Relaxed point defects in KY3S5 (Cmcm)

Each is one defect in a periodic cell, named by the atoms that it adds and removes. Nearby atoms may have rearranged, and its site needn't be the most stable one. Unless it was free, the lattice is the bulk crystal's, which may come from another functional.

Y in place of one S atom (K10S49Y31, charge +5), loosely relaxed in r2SCAN+rVV10:
90
Lattice="-9.9197 -6.5698 0 9.9197 -6.5698 0 0 0 17.1866" pbc="T T T"
Y 1.974 -6.537 0.053
S -2.001 -11.383 0.732
S 1.967 -11.4 0.727
S -3.987 -4.792 0.795
S -0.016 -4.782 0.837
S 3.981 -4.818 0.872
Y -0.005 -9.635 1.034
Y -2.026 -3.01 1.849
Y 3.894 -9.672 1.927
Y -3.94 -9.63 1.852
Y 2.023 -2.986 1.857
S -1.845 -7.877 2.217
S -5.841 -7.882 2.316
S 5.842 -7.898 2.303
S 0.005 -1.293 2.261
S 1.61 -8.129 2.452
S 3.643 -10.615 4.296
S -2.876 -10.391 4.296
Y -0.699 -8.856 4.299
K 7.908 -6.726 4.295
K -7.922 -6.562 4.295
K 3.988 -6.339 4.291
K -4.023 -6.17 4.298
K 0.134 -5.713 4.292
S -2.111 -3.797 4.295
S 2.35 -3.785 4.296
S 1.603 -8.13 6.136
S -5.848 -7.88 6.276
S 5.836 -7.897 6.286
S -0.001 -1.291 6.331
S -1.852 -7.877 6.375
Y 3.887 -9.669 6.665
Y -3.947 -9.627 6.739
Y -2.033 -3.008 6.741
Y 2.016 -2.985 6.734
Y -0.012 -9.631 7.563
S 3.973 -4.816 7.721
S -3.994 -4.791 7.797
S -0.023 -4.781 7.756
S -2.011 -11.382 7.861
S 1.961 -11.399 7.864
Y 1.965 -6.539 8.538
Y -5.939 -6.609 8.634
Y 5.896 -6.633 8.632
Y -2.03 -6.469 8.726
Y -0.016 -0.1 8.709
S -3.933 -8.427 9.32
S 3.867 -8.411 9.289
S -2.021 -1.832 9.401
S 2.003 -1.838 9.393
S -0.015 -8.238 9.691
Y -0.001 -3.564 10.523
Y 3.965 -3.581 10.524
Y -4.015 -3.532 10.541
Y 2.026 -10.145 10.641
Y -2.068 -10.157 10.655
S 1.976 -5.318 10.834
S -0.019 -11.821 10.948
S -5.947 -5.32 10.939
S 5.916 -5.337 10.935
S -2.018 -5.238 10.981
S 5.86 -9.142 12.89
S -2.002 -9.023 12.891
S 1.982 -9.042 12.89
K -7.938 -6.899 12.888
K 7.933 -6.919 12.888
K -4.026 -6.818 12.887
K 3.941 -6.766 12.889
K 0.012 -6.748 12.889
S 3.978 -2.655 12.89
S 0.022 -2.648 12.89
S -0.012 -11.822 14.83
S -5.941 -5.324 14.839
S 5.922 -5.339 14.842
S -2.013 -5.239 14.796
S 1.982 -5.319 14.943
Y -2.061 -10.16 15.126
Y 2.035 -10.147 15.138
Y -4.01 -3.535 15.237
Y 0.005 -3.565 15.256
Y 3.972 -3.582 15.255
S -0.008 -8.242 16.091
S -2.015 -1.833 16.377
S 2.01 -1.839 16.385
S -3.925 -8.426 16.459
S 3.875 -8.411 16.49
Y -5.932 -6.609 17.145
Y 5.905 -6.632 17.145
Y -2.022 -6.467 17.051
Y -0.009 -0.102 17.07

Y in place of one S atom (K10S49Y31, charge +2, atomic moments summing to 0.6 μB), relaxed in r2SCAN+rVV10:
90
Lattice="-9.9197 -6.5698 0 9.9197 -6.5698 0 0 0 17.1866" pbc="T T T"
Y -2.008 -6.46 0.105
Y 2.01 -6.46 0.105
S -1.977 -11.213 0.679
S 1.978 -11.209 0.681
S -3.999 -4.665 0.777
S 0.001 -4.668 0.807
S 3.999 -4.662 0.777
Y -0.001 -9.554 1.925
Y -3.963 -9.532 1.917
Y 3.964 -9.532 1.918
Y -1.99 -2.921 1.906
Y 1.989 -2.92 1.907
S -5.931 -7.774 2.28
S 5.933 -7.773 2.28
S -0.001 -1.186 2.269
S -1.971 -7.82 2.365
S 1.971 -7.821 2.364
S -0.001 -10.635 4.239
S -5.959 -4.008 4.245
S -1.993 -3.954 4.246
S 1.992 -3.955 4.246
S 5.958 -4.009 4.243
K -7.921 -6.357 4.32
K 7.921 -6.357 4.319
K -3.96 -6.316 4.327
K 0 -6.28 4.339
K 3.96 -6.318 4.327
S -1.95 -8.003 6.216
S 1.95 -8.005 6.216
S -5.952 -7.934 6.245
S 5.955 -7.934 6.246
S -0.001 -1.332 6.278
Y -0.001 -9.757 6.602
Y -3.981 -9.689 6.628
Y 3.983 -9.687 6.629
Y -1.967 -3.088 6.641
Y 1.967 -3.086 6.64
S -1.994 -11.439 7.803
S 1.997 -11.437 7.8
S 0.002 -4.874 7.773
S -3.968 -4.847 7.79
S 3.968 -4.843 7.788
Y -2.067 -6.659 8.431
Y 2.072 -6.66 8.431
Y -5.941 -6.706 8.574
Y 5.936 -6.705 8.573
Y 0.003 -0.1 8.615
S -4.02 -8.518 9.328
S 4.021 -8.518 9.335
S -1.975 -1.919 9.384
S 1.977 -1.926 9.385
Y -2.133 -10.296 10.385
Y 2.132 -10.295 10.386
Y -3.926 -3.655 10.481
Y 3.931 -3.656 10.482
Y -0.002 -3.636 10.467
S 0 -11.823 10.883
S -1.858 -5.55 10.932
S 1.86 -5.548 10.926
S -5.89 -5.414 10.921
S 5.892 -5.418 10.923
Y 0 -7.608 11.191
S -1.811 -8.976 12.691
S 1.811 -8.974 12.693
S -5.893 -9.219 12.823
S 5.897 -9.222 12.823
K -7.952 -6.917 12.897
K 7.953 -6.918 12.897
S 0.001 -2.725 12.856
K -3.984 -6.796 13.003
K 3.985 -6.798 13.002
K -0.001 -6.703 13.86
S -0.002 -11.735 14.773
S -6.003 -5.167 14.812
S 6.005 -5.168 14.811
S -2.063 -5.116 14.99
S 2.061 -5.115 14.989
Y -1.969 -10.019 15.215
Y 1.968 -10.021 15.214
Y -4.028 -3.42 15.284
Y -0.001 -3.409 15.338
Y 4.03 -3.421 15.282
S -3.933 -8.251 16.35
S 3.93 -8.254 16.35
S 0 -8.287 16.426
S -1.992 -1.678 16.356
S 1.992 -1.682 16.354
Y 0.002 -13.025 17.14
Y -5.959 -6.462 17.159
Y 5.955 -6.461 17.159

Y in place of one S atom (K10S49Y31, charge +4, atomic moments summing to 0.5 μB), loosely relaxed in r2SCAN+rVV10:
90
Lattice="-9.9197 -6.5698 0 9.9197 -6.5698 0 0 0 17.1866" pbc="T T T"
Y -5.944 -6.606 0.028
Y -1.974 -6.557 -0.001
Y 1.971 -6.557 -0.001
Y 5.94 -6.607 0.029
Y -0.002 -0.113 0.124
S -0.001 -4.768 0.744
S -1.97 -11.366 0.77
S 1.968 -11.366 0.77
S -3.973 -4.787 0.771
S 3.97 -4.787 0.771
Y -3.975 -9.599 1.929
Y -0.002 -9.59 1.932
Y 3.972 -9.599 1.929
Y -2 -3.07 1.918
Y 1.997 -3.069 1.918
S -5.958 -7.891 2.324
S -1.987 -7.873 2.295
S 1.984 -7.873 2.295
S 5.955 -7.89 2.325
S -0.002 -1.356 2.372
K -7.935 -6.329 4.239
K -3.957 -6.305 4.236
K -0.002 -6.304 4.24
K 3.952 -6.305 4.236
K 7.931 -6.329 4.24
S -0.002 -10.59 4.274
S -5.965 -4.021 4.271
S -1.98 -3.983 4.297
S 1.975 -3.981 4.297
S 5.96 -4.02 4.271
S -5.968 -7.825 6.219
S -1.993 -7.832 6.236
S 1.99 -7.833 6.237
S 5.964 -7.826 6.218
S -0.002 -1.253 6.235
Y -3.995 -9.55 6.569
Y 3.991 -9.551 6.569
Y -0.002 -9.547 6.581
Y -1.998 -3.007 6.63
Y 1.994 -3.006 6.63
S -1.937 -11.307 7.788
S 1.933 -11.307 7.789
S -3.981 -4.717 7.797
S -0.001 -4.709 7.8
S 3.977 -4.717 7.796
Y -5.99 -6.522 8.509
Y -1.978 -6.479 8.506
Y 1.974 -6.478 8.506
Y 5.985 -6.521 8.507
Y -0.002 -0.058 8.479
S -4.036 -8.281 9.323
S 4.033 -8.281 9.324
S -0.003 -8.37 9.371
S -1.969 -1.743 9.399
S 1.964 -1.744 9.4
Y -2.211 -9.936 10.149
Y 2.207 -9.933 10.148
Y -3.942 -3.567 10.476
Y 3.939 -3.568 10.477
Y -0.003 -3.526 10.514
S -6.056 -5.255 10.863
S -1.976 -5.289 10.898
S 1.971 -5.289 10.898
S 6.05 -5.257 10.862
Y 0 -11.018 12.565
S -1.897 -9.415 12.803
S 1.894 -9.411 12.803
S -5.7 -9.32 12.879
S 5.701 -9.321 12.879
K -0.002 -6.855 12.864
K -3.932 -6.812 12.868
K 3.929 -6.813 12.868
S -0.002 -2.451 12.861
K -7.624 -7.099 13.017
K 7.62 -7.097 13.018
S -1.968 -5.306 14.823
S 1.964 -5.306 14.822
S -0.002 -11.931 14.916
S -5.968 -5.298 14.889
S 5.964 -5.297 14.89
Y -0.002 -3.555 15.23
Y -3.945 -3.597 15.297
Y 3.942 -3.597 15.297
Y -2.08 -10.125 15.467
Y 2.078 -10.124 15.467
S -3.967 -8.388 16.371
S -0.002 -8.403 16.355
S 3.963 -8.388 16.371
S -1.98 -1.814 16.376
S 1.976 -1.814 16.376

Y in place of one K atom (K9S50Y31, charge +2), loosely relaxed in r2SCAN+rVV10:
90
Lattice="-9.9197 -6.5698 0 9.9197 -6.5698 0 0 0 17.1866" pbc="T T T"
Y -5.958 -6.564 0.04
Y 5.957 -6.564 0.039
Y 0.001 -0.033 0.053
S -1.982 -11.323 0.829
S 1.983 -11.321 0.829
S -3.978 -4.769 0.831
S 0.001 -4.767 0.789
S 3.978 -4.767 0.831
Y -3.955 -9.556 1.921
Y -0.001 -9.603 1.855
Y 3.956 -9.555 1.921
Y -1.977 -3.073 1.95
Y 1.977 -3.072 1.951
S -5.991 -7.896 2.371
S 5.993 -7.895 2.371
S -1.879 -7.751 2.417
S 1.88 -7.752 2.417
S 0 -1.352 2.4
S -3.98 -10.486 4.29
S 3.979 -10.484 4.29
S -0.001 -10.381 4.292
Y 0 -6.483 4.284
K -4.076 -6.306 4.278
K 4.075 -6.308 4.278
K -7.972 -6.201 4.28
K 7.972 -6.201 4.28
S -1.751 -4.352 4.287
S 1.752 -4.352 4.286
S -5.991 -7.879 6.198
S 5.992 -7.878 6.198
S -1.878 -7.743 6.154
S 1.878 -7.745 6.155
S 0.001 -1.34 6.176
Y -1.982 -3.06 6.619
Y 1.981 -3.061 6.619
Y -0.001 -9.594 6.724
Y -3.956 -9.539 6.653
Y 3.958 -9.539 6.653
S -1.987 -11.307 7.746
S 1.987 -11.304 7.746
S -3.979 -4.754 7.747
S 3.981 -4.752 7.747
S 0 -4.746 7.785
Y -5.959 -6.55 8.531
Y 5.958 -6.551 8.532
Y 0.001 -0.01 8.519
Y -1.98 -6.525 8.589
Y 1.982 -6.523 8.588
S -3.947 -8.347 9.293
S 0.001 -8.345 9.341
S 3.945 -8.347 9.293
S -1.982 -1.808 9.288
S 1.982 -1.809 9.287
Y -1.977 -10.106 10.499
Y 1.977 -10.108 10.5
Y -3.974 -3.522 10.489
Y 0 -3.505 10.505
Y 3.974 -3.523 10.489
S 0 -11.86 10.844
S -5.954 -5.273 10.857
S 5.956 -5.273 10.856
S -1.986 -5.247 10.889
S 1.985 -5.246 10.89
S -5.937 -9.172 12.882
S -1.984 -9.171 12.881
S 1.985 -9.171 12.881
S 5.938 -9.172 12.882
K -7.931 -6.81 12.872
K -3.97 -6.803 12.872
K 0 -6.813 12.871
K 3.971 -6.803 12.872
K 7.932 -6.81 12.872
S 0 -2.581 12.884
S 0 -11.877 14.917
S -5.958 -5.291 14.899
S -1.986 -5.262 14.866
S 1.986 -5.262 14.866
S 5.958 -5.291 14.899
Y -1.978 -10.121 15.258
Y 1.978 -10.122 15.258
Y -3.976 -3.541 15.267
Y 0 -3.523 15.26
Y 3.977 -3.542 15.267
S 0 -8.365 16.42
S -3.949 -8.365 16.469
S 3.948 -8.366 16.468
S -1.988 -1.825 16.47
S 1.988 -1.827 16.469
Y -1.982 -6.544 17.167
Y 1.982 -6.544 17.167
